Relaxed structures: Cu6Sn5 with Sb on 4 of 10 Sn sites

The cell and atoms relaxed within their starting symmetry. The learned potential PET-MAD chose the sites of any additives.

The crystal (Cu12Sb4Sn6), relaxed in r2SCAN:
{"group": "C2/c", "cell": {"a": 11.011, "b": 7.352, "c": 9.885, "beta": 98.97}, "sites": [["Cu", "4a", 0, 0, 0], ["Cu", "4e", 0, 0.1593, 0.25], ["Cu", "8f", 0.1011, 0.471, 0.2034], ["Cu", "8f", 0.1947, 0.0091, 0.8933], ["Sb", "8f", 0.2122, 0.153, 0.1466], ["Sn", "4e", 0, 0.2021, 0.75], ["Sn", "8f", 0.1065, 0.3342, 0.4736]]}
